Relaxed point defects in BaSr2Sc2CuLiTe2O5 (I-4m2)

Each is one defect in a periodic cell, named by the atoms that it adds and removes. Nearby atoms may have rearranged, and its site needn't be the most stable one. Unless it was free, the lattice is the bulk crystal's, which may come from another functional.

Sc in place of one Cu atom (Ba9Cu8Li9O45Sc19Sr18Te18, charge +1, atomic moments summing to 0.7 μB), loosely relaxed in r2SCAN:
126
Lattice="12.5737 0 0 0 12.5737 0 6.2868 6.2868 14.1469" pbc="T T T"
O 12.573 0.006 0.004
Ba 6.288 2.096 0.001
O 0.004 4.185 0.002
O 4.187 4.196 -0.001
Ba 2.096 6.286 0.003
Ba 6.287 6.281 0.013
Ba 10.479 6.284 0.002
Ba 2.097 10.482 0.004
Ba 6.289 10.483 0.014
Ba 10.48 10.479 0.004
O 4.194 12.57 -0.001
O 8.389 12.569 0.001
Sc 4.193 4.193 1.998
Sc 8.378 4.195 1.995
Sc 12.574 4.196 1.999
Sc 4.199 8.382 1.993
Sc 8.378 8.382 1.994
Sc 12.575 8.382 1.991
Sc 4.198 12.57 1.996
Sc 8.384 12.571 2
Sc 12.577 12.568 2.002
O 6.285 4.194 2.241
O 10.476 4.194 2.234
O 2.099 8.381 2.234
O 6.288 8.382 2.243
O 10.477 8.383 2.235
O 2.102 12.568 2.235
O 6.291 12.57 2.243
O 4.197 2.095 2.258
O 8.381 2.096 2.256
O 12.575 2.096 2.283
O 2.095 4.194 2.253
O 4.195 6.289 2.259
O 8.378 6.29 2.258
O 12.575 6.291 2.253
O 4.199 10.475 2.257
O 8.383 10.475 2.259
O 12.576 10.472 2.254
O 10.481 12.571 2.253
Sr 2.111 2.088 3.694
Sr 6.289 2.095 3.72
Sr 10.466 2.101 3.694
Sr 2.104 6.307 3.714
Sr 6.285 6.296 3.729
Sr 10.466 6.308 3.707
Sr 2.11 10.456 3.708
Sr 6.292 10.47 3.731
Sr 10.473 10.458 3.716
Te 4.19 4.205 5.418
Te 8.367 4.211 5.409
Te 12.557 4.286 5.387
Te 4.192 8.379 5.435
Te 8.383 8.386 5.436
Te 12.576 8.377 5.45
Te 12.597 12.478 5.389
Te 4.21 12.554 5.411
Te 8.388 12.561 5.419
Cu 4.244 14.666 6.979
Cu 8.332 14.674 6.98
Li 6.284 4.213 7.065
Li 10.372 4.308 7.068
Li 14.714 4.287 7.058
Cu 4.196 6.295 7.077
Cu 8.371 6.304 7.074
Cu 12.575 6.324 7.128
Li 6.287 8.383 7.07
Li 10.47 8.388 7.073
Li 14.68 8.374 7.074
Cu 12.578 10.433 7.124
Cu 4.205 10.459 7.075
Cu 8.378 10.471 7.075
Li 10.444 12.486 7.066
Li 14.773 12.451 7.067
Li 6.294 12.553 7.065
Sc 12.577 14.668 7.111
Te 6.287 6.29 8.707
Te 10.469 6.304 8.729
Te 14.677 6.287 8.73
Te 6.289 10.476 8.707
Te 10.473 10.477 8.727
Te 14.681 10.457 8.73
Te 14.772 14.648 8.741
Te 6.288 14.67 8.677
Te 10.37 14.695 8.748
Sr 8.377 8.384 10.414
Sr 12.574 8.382 10.423
Sr 16.773 8.38 10.415
Sr 8.361 12.558 10.433
Sr 16.79 12.552 10.437
Sr 8.358 16.788 10.438
Sr 16.789 16.781 10.436
Sr 12.572 12.548 10.458
Sr 12.574 16.792 10.463
O 8.38 6.293 11.891
O 12.576 6.291 11.891
O 16.768 6.29 11.887
O 6.287 8.382 11.903
O 10.475 8.383 11.906
O 14.671 8.381 11.907
O 8.381 10.475 11.886
O 12.574 10.475 11.891
O 16.768 10.473 11.89
O 6.288 12.571 11.906
O 10.474 12.576 11.891
O 14.672 12.573 11.892
O 8.38 14.671 11.88
O 12.574 14.669 11.853
O 16.769 14.668 11.879
O 6.286 16.767 11.908
O 10.474 16.766 11.897
O 14.673 16.763 11.891
Sc 10.475 6.292 12.15
Sc 10.474 10.475 12.149
Sc 14.674 10.473 12.149
Sc 6.286 6.295 12.156
Sc 14.675 6.29 12.151
Sc 6.288 10.47 12.154
Sc 6.287 14.669 12.153
Sc 10.474 14.671 12.152
Sc 14.675 14.668 12.152
Ba 8.386 8.381 14.144
Ba 16.763 8.384 14.142
O 14.668 10.483 14.145
O 6.287 14.669 14.144
O 10.487 14.668 14.143
O 14.663 14.669 14.143
